Relaxed structures from a DFT study of interstitial H in amorphous In-Ga oxide (In:Ga = 1:2)

They can include metastable forms and reference structures, such as a clean host or a free molecule. Learned potentials proposed many of the starting structures, and made any amorphous part.

A periodic cell (Ga48HIn24O108, charge +1), relaxed in r2SCAN:
181
Lattice="13.0232 0 0 0 13.0232 0 0 0 13.0232" pbc="T T T"
O 1.653 4.654 0.028
O 2.502 10.545 0.015
O 0.45 7.125 0.202
Ga 9.385 8.374 0.262
O 9.334 3.418 0.516
Ga 11.579 10.675 0.455
O 2.915 1.177 0.741
O 0.486 2.284 0.732
Ga 2.639 12.333 0.727
O 12.022 4.413 0.751
O 8.537 6.445 0.755
Ga 7.529 3.519 0.985
In 2.038 8.581 1.019
O 9.117 12.14 1.155
O 6.841 1.818 1.264
In 3.506 4.804 1.264
Ga 0.464 5.656 1.327
In 4.993 10.662 1.27
O 11.06 1.339 1.358
O 0.9 12.642 1.579
O 6.747 9.565 1.705
In 5.654 7.642 1.846
Ga 7.93 10.955 2
O 6.542 12.256 1.962
Ga 11.938 2.959 2.061
O 3.995 8.837 2.063
Ga 1.7 1.727 2.177
O 5.129 5.642 2.173
O 2.123 6.193 2.177
O 9.423 8.544 2.174
O 11.567 10.983 2.245
O 3.535 11.753 2.222
Ga 8.67 6.919 2.608
O 2.723 3.435 2.714
O 7.716 4.175 2.739
In 10.178 12.928 2.742
O 1.521 9.379 2.824
Ga 6.789 0.835 2.921
O 12.805 5.254 3.071
O 9.972 5.75 3.127
In 0.498 11.193 3.113
O 0.22 2.315 3.196
O 6.999 6.958 3.326
Ga 6.227 5.04 3.527
O 2.705 0.983 3.563
O 10.745 3.055 3.562
In 10.565 9.565 3.644
O 8.931 11.052 3.612
O 8.49 0.933 3.692
Ga 3.924 2.317 3.82
Ga 9.283 4.104 3.787
Ga 3.246 9.156 3.916
O 5.304 0.943 3.985
In 1.69 5.066 3.981
Ga 11.537 6.199 4.013
O 11.914 7.966 3.987
Ga 3.438 12.307 3.993
O 5.201 3.603 4.095
O 11.438 0.145 4.4
O 4.354 10.618 4.359
O 1.735 11.772 4.591
O 4.381 7.815 4.82
O 12.209 10.391 4.757
In 12.247 2.121 4.994
Ga 0.216 8.579 5.224
O 8.566 7.086 5.446
O 2.017 8.951 5.352
O 8.785 4.315 5.52
O 3.071 5.192 5.486
O 6.258 5.363 5.45
O 0.842 6.645 5.465
In 6.379 7.488 5.495
O 0.522 3.906 5.635
H 8.965 7.991 5.555
In 8.197 10.956 5.641
In 9.005 1.202 5.708
O 9.718 9.389 5.654
Ga 11.523 11.855 5.718
O 3.587 2.499 5.763
Ga 4.625 4.307 5.788
O 11.171 5.688 5.806
O 6.661 9.547 5.921
O 6.499 12.228 5.92
Ga 5.115 10.935 5.995
O 3.825 12.55 6.056
In 5.409 1.068 6.196
O 0.792 1.373 6.215
O 7.282 2.107 6.31
In 2.937 7.218 6.284
O 9.755 12.286 6.412
O 10.71 2.092 6.484
Ga 1.872 2.819 6.452
Ga 12.88 5.442 6.476
In 1.751 12.598 6.48
Ga 9.415 5.88 6.628
Ga 7.261 3.956 6.67
O 12.879 11.738 6.922
O 12.422 8.466 6.974
Ga 10.627 8.847 7.161
O 5.454 3.695 7.35
O 4.143 6.171 7.692
O 6.589 7.544 7.682
O 4.891 10.097 7.72
O 8.409 4.865 7.928
O 9.834 7.339 7.921
Ga 6.702 9.398 7.948
O 7.827 10.989 7.886
O 2.315 8.407 8.065
O 2.136 3.342 8.167
O 0.161 5.711 8.236
O 5.452 0.526 8.258
Ga 11.014 1.868 8.268
O 10.572 10.33 8.254
Ga 9.529 11.949 8.52
In 0.433 7.774 8.635
Ga 12.714 12.149 8.678
Ga 6.719 12.27 8.686
O 1.334 12.993 8.707
O 11.145 0.085 8.754
In 3.888 4.373 8.82
O 8.255 0.308 8.911
O 12.308 3.047 8.894
Ga 5.437 6.777 8.871
Ga 3.612 9.384 8.883
Ga 0.834 4.213 9.272
O 9.776 2.554 9.516
O 7.437 9.119 9.659
Ga 8.533 4.572 9.777
Ga 5.083 1.226 9.872
In 9.021 7.79 9.864
O 4.643 8.152 9.873
O 12.782 10.728 9.865
O 2.302 5.163 9.992
O 5.315 5.423 10.108
Ga 11.02 10.194 10.091
O 5.938 11.351 10.087
O 3.041 10.561 10.19
Ga 1.803 0.644 10.306
Ga 8.22 1.582 10.298
O 4.508 2.902 10.284
O 7.34 3.277 10.264
Ga 11.283 3.516 10.405
O 10.977 8.411 10.43
O 9.652 11.354 10.398
O 7.88 6.196 10.489
O 3.629 0.372 10.669
O 0.603 7.878 10.665
O 12.857 4.59 10.937
O 10.067 4.819 10.879
O 6.481 0.997 11.033
O 1.51 2.35 11.034
Ga 6.998 9.985 11.245
Ga 4.41 11.441 11.15
Ga 5.806 4.036 11.262
In 1.256 10.53 11.349
In 1.693 6.249 11.565
Ga 4.594 8.106 11.72
O 1.156 12.639 11.7
O 11.627 2.306 11.831
O 8.949 0.842 11.942
Ga 12.224 7.995 11.947
O 8.041 8.366 12.005
In 3.329 2.275 12.091
O 5.254 9.793 12.075
Ga 9.415 11.865 12.223
Ga 0.349 3.419 12.301
Ga 7.328 6.497 12.272
O 7.596 11.354 12.318
O 2.996 7.632 12.417
O 11.338 12.199 12.461
O 6.995 4.601 12.617
O 4.493 3.807 12.731
O 12.856 9.632 12.671
O 5.68 7.093 12.801
O 10.816 7.231 12.847
O 10.053 9.999 12.777
O 4.678 12.243 12.811
In 6.657 0.138 12.925
Ga 10.116 1.893 12.869
In 12.777 0.495 13.015
In 10.229 5.247 12.97

A periodic cell (Ga48HIn24O108, charge +1), relaxed in HSE06:
181
Lattice="13.0232 0 0 0 13.0232 0 0 0 13.0232" pbc="T T T"
In 12.785 0.501 0.006
O 1.648 4.671 0.028
O 0.472 7.151 0.219
Ga 9.412 8.372 0.249
O 9.34 3.427 0.496
Ga 11.595 10.671 0.457
O 2.88 1.156 0.728
O 0.488 2.285 0.737
O 8.565 6.425 0.737
O 12.027 4.422 0.768
Ga 2.622 12.323 0.776
Ga 7.544 3.523 0.98
In 2.051 8.628 0.978
O 9.134 12.121 1.171
O 6.867 1.815 1.251
In 3.511 4.787 1.275
Ga 0.475 5.673 1.333
In 5.017 10.681 1.281
O 11.054 1.35 1.371
O 0.875 12.577 1.561
O 6.746 9.579 1.713
In 5.653 7.65 1.836
O 4.005 8.845 2.046
Ga 7.936 10.957 2.018
O 6.563 12.268 1.96
Ga 11.931 2.966 2.065
Ga 1.718 1.773 2.183
O 5.127 5.656 2.156
O 2.134 6.15 2.193
O 9.434 8.533 2.161
O 3.56 11.749 2.232
O 11.57 10.94 2.25
Ga 8.668 6.914 2.578
O 2.731 3.421 2.713
O 7.715 4.175 2.738
In 10.179 12.931 2.742
O 1.544 9.394 2.787
Ga 6.81 0.846 2.912
O 12.809 5.287 3.079
In 0.478 11.161 3.123
O 0.216 2.318 3.193
O 9.954 5.764 3.159
O 7.003 6.966 3.304
O 2.732 0.975 3.537
Ga 6.223 5.055 3.512
O 10.749 3.079 3.568
O 8.927 11.035 3.626
O 8.505 0.928 3.697
In 10.553 9.555 3.651
Ga 3.94 2.309 3.833
Ga 9.277 4.115 3.797
Ga 3.238 9.141 3.901
O 5.349 0.987 3.993
In 1.682 5.072 3.987
Ga 11.529 6.201 4.024
O 11.902 7.967 4.012
Ga 3.406 12.287 4.003
O 5.177 3.635 4.075
O 11.429 0.145 4.393
O 4.317 10.605 4.378
O 1.7 11.788 4.585
O 4.374 7.818 4.829
O 12.184 10.388 4.767
In 12.249 2.114 4.987
Ga 0.195 8.561 5.253
O 1.995 8.922 5.319
O 6.248 5.377 5.428
O 8.769 4.312 5.528
O 3.063 5.194 5.481
O 0.831 6.638 5.493
O 8.537 7.087 5.479
In 6.368 7.489 5.501
O 0.522 3.904 5.63
H 8.945 7.984 5.573
In 8.191 10.94 5.649
In 9.002 1.196 5.707
O 9.705 9.374 5.658
Ga 11.51 11.859 5.714
O 3.594 2.502 5.761
Ga 4.625 4.318 5.773
O 11.159 5.686 5.816
O 6.652 9.541 5.93
O 6.49 12.205 5.891
Ga 5.113 10.919 5.992
O 3.81 12.555 6.038
In 5.426 1.034 6.186
O 0.806 1.389 6.194
O 7.286 2.094 6.322
In 2.93 7.216 6.274
Ga 1.881 2.833 6.448
O 9.739 12.283 6.4
O 10.711 2.071 6.473
Ga 12.866 5.425 6.477
In 1.74 12.617 6.468
Ga 9.401 5.878 6.639
Ga 7.258 3.946 6.678
O 12.875 11.765 6.907
O 12.414 8.464 6.998
Ga 10.616 8.843 7.165
O 5.455 3.73 7.338
O 4.101 6.171 7.704
O 6.549 7.555 7.687
O 4.881 10.104 7.724
O 8.411 4.851 7.936
O 9.822 7.341 7.931
O 7.81 10.995 7.889
Ga 6.687 9.403 7.96
O 2.31 8.419 8.053
O 2.137 3.353 8.163
O 0.154 5.695 8.231
O 10.559 10.33 8.249
O 5.46 0.518 8.258
Ga 11.013 1.866 8.26
Ga 9.53 11.95 8.527
In 0.452 7.742 8.622
O 11.147 0.082 8.73
Ga 12.718 12.155 8.666
Ga 6.723 12.269 8.717
O 1.335 13.004 8.693
In 3.882 4.372 8.826
O 8.258 0.298 8.929
O 12.311 3.03 8.895
Ga 5.399 6.781 8.864
Ga 3.601 9.393 8.885
Ga 0.833 4.215 9.275
O 9.785 2.537 9.518
O 7.443 9.124 9.665
Ga 8.541 4.569 9.786
O 12.786 10.73 9.843
Ga 5.086 1.221 9.871
In 9.017 7.796 9.866
O 4.626 8.157 9.873
O 2.298 5.165 9.997
O 5.322 5.42 10.096
Ga 11.028 10.194 10.076
O 5.933 11.346 10.1
O 3.04 10.566 10.2
Ga 1.8 0.671 10.286
Ga 8.23 1.579 10.307
O 4.525 2.901 10.278
O 7.358 3.277 10.291
Ga 11.293 3.489 10.409
O 10.954 8.425 10.441
O 9.685 11.37 10.401
O 7.914 6.194 10.51
O 0.568 7.802 10.645
O 3.621 0.393 10.679
O 12.858 4.563 10.937
O 10.081 4.794 10.877
O 6.486 0.988 11.027
O 1.536 2.363 11.044
Ga 4.417 11.421 11.175
Ga 5.804 4.038 11.262
Ga 7.009 9.98 11.259
In 1.245 10.599 11.335
In 1.702 6.249 11.572
O 1.093 12.676 11.645
Ga 4.6 8.109 11.718
O 11.632 2.3 11.845
Ga 12.233 7.997 11.937
O 8.954 0.842 11.952
O 8.05 8.368 12.015
In 3.347 2.242 12.09
O 5.263 9.789 12.077
Ga 9.434 11.86 12.229
Ga 0.371 3.419 12.304
Ga 7.339 6.494 12.279
O 7.616 11.361 12.308
O 2.994 7.649 12.401
O 11.341 12.211 12.502
O 6.97 4.605 12.629
O 12.868 9.646 12.631
O 4.47 3.79 12.729
O 5.696 7.111 12.797
O 10.836 7.222 12.836
O 10.074 9.998 12.777
O 4.713 12.241 12.815
In 6.677 0.135 12.915
Ga 10.121 1.893 12.875
In 10.255 5.241 12.948
O 2.502 10.584 13.008

A periodic cell (Ga48HIn24O108, charge -1), relaxed in r2SCAN:
181
Lattice="13.0232 0 0 0 13.0232 0 0 0 13.0232" pbc="T T T"
In 10.141 5.234 0.133
O 2.195 10.41 0.069
O 0.444 7.221 0.156
Ga 11.314 10.585 0.39
O 2.96 1.092 0.616
O 0.511 2.25 0.622
O 9.29 3.337 0.649
Ga 9.252 8.155 0.567
O 9.576 10.022 0.564
Ga 2.702 12.233 0.648
O 12.004 4.402 0.73
O 8.432 6.384 0.724
Ga 7.441 3.437 0.962
O 8.942 12.558 1.012
In 3.517 4.817 1.141
In 2.236 8.392 1.113
O 11.121 1.337 1.245
Ga 0.435 5.687 1.222
O 6.643 1.792 1.314
O 6.902 9.528 1.53
In 5.109 10.629 1.494
O 0.965 12.684 1.525
In 5.894 7.579 1.711
Ga 8.178 10.92 1.702
Ga 1.687 1.623 2.024
Ga 11.994 2.925 1.976
O 2.133 6.242 2.047
O 6.556 12.174 1.968
O 5.152 5.629 2.077
O 4.203 8.765 2.078
O 11.87 10.68 2.066
O 3.496 11.661 2.216
O 9.423 8.297 2.505
O 2.713 3.468 2.586
In 10.012 0.137 2.707
O 7.665 4.129 2.685
Ga 6.689 0.785 2.939
O 1.722 9.28 2.883
O 12.825 5.295 2.99
In 0.684 11.141 3.005
O 0.283 2.337 3.121
O 9.987 5.607 3.152
O 2.713 0.971 3.409
O 10.742 2.886 3.434
O 6.936 6.921 3.397
O 9.039 11.133 3.394
Ga 6.196 5.003 3.462
Ga 8.76 6.953 3.518
In 10.716 9.617 3.504
O 8.361 1.04 3.68
Ga 3.85 2.344 3.699
Ga 9.258 3.934 3.665
In 1.675 5.04 3.871
O 5.186 0.782 4.02
O 5.205 3.516 4.021
Ga 11.558 6.169 3.997
O 11.901 7.937 4.022
Ga 3.352 9.184 4.004
Ga 3.553 12.383 3.962
O 11.512 0.027 4.149
O 4.49 10.682 4.377
O 1.867 11.78 4.527
O 12.473 10.366 4.585
In 12.247 1.986 4.869
O 4.462 7.92 4.956
O 3.134 5.335 5.228
Ga 0.282 8.65 5.155
O 8.761 3.769 5.39
O 6.233 5.292 5.386
O 0.876 6.695 5.423
O 8.636 6.947 5.365
O 2.091 9.011 5.428
O 0.515 3.952 5.549
In 6.449 7.472 5.535
Ga 11.335 11.771 5.514
O 3.403 2.54 5.569
O 10.152 10.117 5.585
In 8.225 11.137 5.594
In 8.977 1.544 5.686
Ga 4.542 4.329 5.681
O 11.203 5.742 5.818
O 6.875 9.557 5.943
O 0.758 1.335 6.13
Ga 5.032 10.993 6.11
O 3.769 12.553 6.169
O 9.635 12.593 6.183
In 5.178 1.25 6.268
O 7.116 2.025 6.317
In 2.939 7.211 6.281
O 6.427 12.242 6.272
O 10.858 2.092 6.446
Ga 1.767 2.806 6.382
Ga 12.929 5.486 6.442
In 1.647 12.528 6.422
Ga 7.154 3.882 6.519
O 12.696 11.806 6.748
Ga 9.66 6.34 6.781
O 12.451 8.569 6.931
Ga 10.768 9.281 7.095
O 5.2 3.486 7.169
O 4.178 6.043 7.58
O 9.575 8.049 7.63
O 6.653 7.496 7.684
O 4.981 10.025 7.743
H 7.602 4.677 7.767
Ga 6.889 9.381 7.918
O 7.987 11.011 7.934
O 2.073 3.352 8.07
O 2.335 8.341 8.078
O 5.485 0.783 8.246
Ga 11.078 1.884 8.233
O 0.222 5.798 8.194
Ga 6.698 12.392 8.292
O 10.777 10.604 8.364
O 9.641 5.622 8.471
Ga 12.552 12 8.543
In 0.391 7.891 8.626
O 1.209 12.884 8.619
In 3.898 4.205 8.764
Ga 5.462 6.639 8.786
Ga 9.503 11.961 8.786
O 11.119 0.131 8.867
O 12.334 3.095 8.88
Ga 3.664 9.289 8.857
O 8.224 0.311 8.979
Ga 0.829 4.256 9.209
O 9.788 2.672 9.382
O 12.942 10.502 9.628
Ga 8.69 4.591 9.687
In 9.057 7.631 9.652
O 7.493 9.114 9.673
O 4.64 7.991 9.786
O 5.766 11.936 9.938
Ga 5.119 0.89 9.998
O 7.376 3.341 10.042
O 2.344 5.074 9.967
O 5.302 5.284 10.008
Ga 1.702 0.555 10.219
Ga 8.187 1.691 10.214
O 4.531 2.725 10.208
O 11.002 8.225 10.237
Ga 11.195 10.076 10.241
O 3.095 10.403 10.225
Ga 11.276 3.602 10.364
O 7.82 6.152 10.395
O 9.729 11.177 10.565
O 3.49 0.307 10.722
O 0.635 7.87 10.665
O 1.455 2.294 10.947
O 12.855 4.661 10.888
Ga 5.823 3.861 11.132
O 9.99 4.678 11.123
Ga 4.519 11.263 11.091
O 6.443 1.275 11.286
In 1.213 10.412 11.278
Ga 7.274 9.774 11.393
In 1.74 6.245 11.486
Ga 4.679 8.021 11.617
O 0.965 12.528 11.556
O 9.08 0.983 11.729
O 11.67 2.334 11.748
O 5.42 9.704 11.83
Ga 12.138 7.841 11.862
In 3.31 2.226 11.955
O 8.229 8.296 12
O 12.212 9.72 12.066
Ga 9.335 12.158 12.146
Ga 0.354 3.388 12.184
Ga 7.392 6.335 12.179
O 7.583 11.42 12.193
O 3.103 7.544 12.396
O 6.981 4.438 12.519
O 11.202 12.178 12.521
O 4.414 3.808 12.603
O 5.784 7.047 12.69
Ga 10.16 1.993 12.795
O 4.605 11.997 12.821
In 6.526 0.102 12.981
In 12.752 0.418 12.971
O 1.592 4.682 12.981
O 10.801 7.235 12.967

A periodic cell (Ga48HIn24O108, charge -1), relaxed in HSE06:
181
Lattice="13.0232 0 0 0 13.0232 0 0 0 13.0232" pbc="T T T"
O 2.205 10.432 0.048
In 10.156 5.227 0.109
O 0.456 7.231 0.153
Ga 11.336 10.55 0.397
O 2.933 1.085 0.593
O 0.495 2.242 0.622
O 9.284 3.339 0.623
Ga 9.271 8.141 0.572
O 9.593 10.009 0.565
O 8.465 6.365 0.719
Ga 2.705 12.233 0.654
O 11.997 4.406 0.754
Ga 7.444 3.43 0.96
O 8.935 12.537 1.019
In 2.247 8.399 1.104
In 3.514 4.813 1.151
Ga 0.436 5.698 1.216
O 11.102 1.333 1.253
O 6.645 1.782 1.308
In 5.129 10.627 1.436
O 6.905 9.528 1.534
O 0.966 12.67 1.534
In 5.884 7.581 1.726
Ga 8.193 10.896 1.714
Ga 1.672 1.622 2.016
Ga 11.98 2.917 1.971
O 2.143 6.245 2.032
O 6.554 12.17 1.956
O 5.141 5.636 2.084
O 4.221 8.786 2.056
O 11.928 10.574 2.058
O 3.539 11.659 2.195
O 9.438 8.294 2.514
O 2.697 3.485 2.592
In 9.981 0.136 2.712
O 7.662 4.127 2.682
Ga 6.666 0.773 2.934
O 1.772 9.309 2.862
O 12.841 5.343 2.994
In 0.694 11.129 3.022
O 0.265 2.326 3.114
O 9.986 5.614 3.177
O 2.732 0.983 3.367
O 10.736 2.896 3.432
O 6.939 6.92 3.391
O 9.061 11.119 3.39
Ga 6.193 5.001 3.454
Ga 8.76 6.959 3.524
In 10.732 9.614 3.511
O 8.34 1.036 3.665
Ga 3.832 2.364 3.704
Ga 9.257 3.943 3.663
In 1.68 5.064 3.862
Ga 3.568 12.399 3.913
O 5.169 0.763 4.035
O 5.196 3.518 4.016
Ga 11.557 6.177 4.003
Ga 3.368 9.211 4.009
O 11.497 0.021 4.127
O 11.893 7.942 4.072
O 4.46 10.722 4.44
O 1.887 11.824 4.517
O 12.488 10.373 4.592
In 12.226 1.972 4.853
O 4.481 7.944 4.954
O 3.151 5.362 5.191
Ga 0.28 8.655 5.187
O 8.754 3.752 5.379
O 6.226 5.291 5.375
O 8.63 6.915 5.368
O 2.092 9.007 5.411
O 0.533 3.965 5.529
O 0.888 6.705 5.453
In 6.462 7.47 5.539
Ga 11.316 11.78 5.504
O 3.386 2.547 5.562
O 10.174 10.129 5.595
In 8.22 11.118 5.622
In 8.949 1.545 5.663
Ga 4.535 4.343 5.674
O 11.211 5.735 5.82
O 6.981 9.498 5.97
O 0.742 1.354 6.109
O 9.6 12.602 6.115
Ga 4.928 11.083 6.18
In 5.152 1.275 6.295
O 7.085 2.031 6.266
In 2.957 7.222 6.258
O 6.404 12.216 6.308
O 3.729 12.599 6.282
O 10.838 2.07 6.428
Ga 1.754 2.816 6.379
Ga 12.936 5.476 6.431
In 1.616 12.553 6.41
Ga 7.146 3.881 6.496
O 12.677 11.832 6.74
Ga 9.667 6.331 6.777
O 12.475 8.587 6.961
Ga 10.786 9.287 7.104
O 5.171 3.491 7.16
O 4.149 6.036 7.575
O 9.621 8.029 7.627
O 6.63 7.491 7.689
O 4.975 10.011 7.733
H 7.583 4.661 7.756
Ga 6.897 9.378 7.911
O 7.996 11.022 7.954
O 2.07 3.35 8.068
O 2.351 8.341 8.062
Ga 11.058 1.882 8.218
O 0.212 5.766 8.185
O 5.54 0.834 8.258
Ga 6.712 12.409 8.293
O 10.779 10.603 8.376
O 9.597 5.617 8.464
Ga 12.541 12.009 8.539
In 0.434 7.833 8.603
O 1.186 12.906 8.616
O 11.102 0.129 8.843
In 3.89 4.2 8.768
Ga 5.429 6.641 8.771
Ga 9.502 11.952 8.828
O 12.33 3.069 8.875
Ga 3.665 9.287 8.863
O 8.234 0.309 8.996
Ga 0.824 4.241 9.213
O 9.788 2.666 9.388
In 9.058 7.612 9.629
O 12.94 10.534 9.644
Ga 8.699 4.585 9.715
O 7.518 9.107 9.668
O 4.631 7.988 9.793
O 5.734 11.942 9.903
Ga 5.119 0.892 9.997
O 2.335 5.078 9.962
O 5.305 5.281 9.986
O 7.39 3.34 10.079
Ga 1.691 0.578 10.208
Ga 8.181 1.681 10.233
O 4.543 2.733 10.221
Ga 11.208 10.067 10.241
O 3.095 10.405 10.224
O 10.96 8.237 10.271
Ga 11.284 3.567 10.364
O 7.851 6.148 10.431
O 0.595 7.794 10.632
O 9.764 11.185 10.585
O 3.478 0.331 10.704
O 1.468 2.308 10.95
O 12.854 4.628 10.881
Ga 5.819 3.881 11.134
O 10.016 4.665 11.118
Ga 4.528 11.256 11.081
O 6.449 1.245 11.283
In 1.213 10.475 11.275
Ga 7.288 9.758 11.394
In 1.745 6.238 11.49
O 0.944 12.565 11.547
Ga 4.682 8.02 11.623
O 9.085 0.968 11.741
O 11.67 2.322 11.76
O 5.429 9.701 11.815
Ga 12.14 7.839 11.853
In 3.316 2.22 11.95
O 8.21 8.29 12.036
O 12.24 9.714 12.058
Ga 0.362 3.379 12.183
Ga 7.395 6.346 12.201
O 7.593 11.414 12.171
Ga 9.349 12.143 12.167
O 3.093 7.56 12.381
O 6.95 4.447 12.539
O 4.381 3.815 12.604
O 11.21 12.163 12.576
O 5.784 7.057 12.706
Ga 10.16 1.986 12.797
O 4.623 12.001 12.8
In 6.551 0.091 12.978
In 12.749 0.409 12.993
O 1.577 4.688 12.981
O 10.818 7.225 12.968

A periodic cell (Ga48HIn24O108, charge +1), relaxed in r2SCAN:
181
Lattice="13.0232 0 0 0 13.0232 0 0 0 13.0232" pbc="T T T"
In 10.176 5.202 0.006
O 10.869 7.18 0.011
O 2.37 10.381 0.059
O 0.5 7.14 0.158
O 9.64 9.977 0.547
Ga 11.342 10.634 0.459
Ga 2.714 12.296 0.514
O 2.993 1.186 0.597
O 0.507 2.211 0.626
O 9.32 3.347 0.589
Ga 9.335 8.098 0.638
O 12.025 4.356 0.715
O 8.508 6.311 0.744
Ga 7.497 3.468 1.005
O 9.034 12.49 1.007
In 2.247 8.423 1.102
In 3.543 4.913 1.243
In 5.071 10.587 1.171
O 11.117 1.297 1.293
O 6.713 1.792 1.292
Ga 0.468 5.651 1.261
O 6.905 9.521 1.416
O 1.021 12.691 1.535
Ga 8.166 10.911 1.694
In 5.907 7.604 1.774
O 6.553 12.154 1.899
Ga 1.692 1.607 2.038
Ga 11.966 2.897 2.019
O 5.22 5.639 2.13
O 2.14 6.281 2.099
O 4.21 8.806 2.088
O 3.607 11.736 2.072
O 11.689 11.074 2.188
O 9.425 8.342 2.53
O 2.731 3.536 2.667
In 10.127 12.961 2.72
O 7.707 4.069 2.765
Ga 6.736 0.729 2.91
O 1.709 9.345 2.86
O 12.843 5.249 3.001
In 0.668 11.175 3.021
O 0.243 2.228 3.132
O 9.994 5.713 3.193
O 2.775 1.044 3.412
O 6.973 6.894 3.438
O 9.021 11.097 3.427
O 10.747 2.953 3.504
Ga 6.276 5.036 3.525
In 10.708 9.639 3.537
Ga 8.778 7.058 3.621
O 8.411 0.894 3.697
Ga 9.311 4.048 3.733
Ga 3.891 2.423 3.757
Ga 3.596 12.422 3.779
In 1.702 5.08 3.935
O 5.234 0.798 4.029
Ga 11.602 6.191 3.99
O 11.958 7.964 3.982
Ga 3.331 9.224 3.991
O 5.26 3.58 4.121
O 4.439 10.756 4.444
O 11.289 0.058 4.461
H 6.077 9.907 4.519
O 1.928 11.846 4.479
O 12.459 10.391 4.624
In 12.222 2.025 4.928
O 4.438 7.923 4.91
O 6.853 9.533 4.984
Ga 0.26 8.634 5.206
O 3.139 5.303 5.354
O 0.872 6.662 5.435
O 2.065 9.028 5.428
O 8.816 4.335 5.466
O 6.295 5.371 5.502
O 8.681 7.238 5.458
O 0.549 3.911 5.558
In 6.425 7.53 5.601
O 10.105 9.918 5.641
In 8.186 10.981 5.603
In 9.029 1.231 5.676
O 3.508 2.563 5.665
Ga 11.349 11.616 5.683
Ga 4.63 4.395 5.777
O 11.216 5.686 5.787
O 0.736 1.351 6.173
O 7.287 2.128 6.233
Ga 4.739 11.202 6.222
In 5.29 1.306 6.257
In 2.948 7.237 6.27
O 6.346 12.22 6.288
O 10.724 2.126 6.45
Ga 1.818 2.785 6.41
Ga 12.92 5.432 6.443
In 1.611 12.538 6.394
O 3.688 12.709 6.383
O 9.599 12.355 6.479
Ga 7.284 3.962 6.602
Ga 9.443 5.917 6.562
O 12.399 8.479 6.942
O 12.746 11.702 6.873
Ga 10.589 8.864 7.095
O 5.404 3.589 7.269
O 4.73 9.876 7.528
O 4.266 6.117 7.588
O 6.606 7.825 7.729
O 7.807 10.779 7.787
O 8.368 4.927 7.866
O 9.86 7.353 7.89
O 2.126 3.347 8.1
O 2.248 8.194 8.099
Ga 10.994 1.831 8.228
O 0.155 5.663 8.217
O 5.57 0.834 8.263
O 10.541 10.276 8.307
Ga 6.678 12.364 8.258
Ga 6.474 9.614 8.493
Ga 9.481 11.866 8.534
In 0.308 7.728 8.63
Ga 12.646 12.12 8.643
O 1.24 12.972 8.68
O 11.081 0.059 8.779
In 3.89 4.34 8.775
Ga 5.522 6.756 8.791
Ga 3.499 9.262 8.827
O 8.222 0.216 8.869
O 12.28 3.016 8.872
Ga 0.82 4.144 9.258
O 9.711 2.59 9.402
O 5.793 11.259 9.547
Ga 8.51 4.53 9.706
In 9.032 7.756 9.828
O 4.705 8.144 9.778
O 12.8 10.69 9.82
Ga 5.043 1.204 9.918
O 7.492 9.133 9.929
O 2.308 5.066 9.999
O 5.317 5.394 10.019
O 7.261 3.254 10.13
Ga 11.064 10.142 10.118
Ga 8.14 1.575 10.176
O 3.01 10.395 10.183
Ga 1.826 0.54 10.282
O 4.431 2.875 10.326
Ga 11.227 3.516 10.35
O 3.637 0.159 10.446
O 7.841 6.172 10.401
O 10.946 8.353 10.477
O 9.658 11.26 10.458
O 0.581 7.875 10.661
O 1.433 2.277 10.924
O 12.819 4.59 10.893
O 9.999 4.777 10.901
Ga 4.482 11.372 10.891
O 6.458 0.956 11.052
Ga 5.778 4.019 11.214
In 1.208 10.387 11.362
In 1.7 6.236 11.516
Ga 4.662 8.043 11.636
Ga 7.224 9.722 11.659
O 1.245 12.539 11.746
O 8.995 0.947 11.764
O 11.596 2.312 11.779
Ga 12.175 7.917 11.974
O 5.337 9.744 11.966
In 3.132 2.54 12.082
O 8.259 8.235 12.109
Ga 9.339 12.119 12.103
Ga 7.419 6.371 12.239
O 7.573 11.416 12.245
Ga 0.219 3.41 12.274
O 3.101 7.513 12.39
O 11.255 12.139 12.412
O 7.016 4.469 12.55
O 12.517 9.668 12.488
O 4.608 12.104 12.641
O 4.436 3.966 12.664
O 5.794 7.077 12.712
Ga 10.113 1.892 12.85
In 6.516 0.137 12.947
In 12.764 0.382 12.99
O 1.627 4.612 13.005
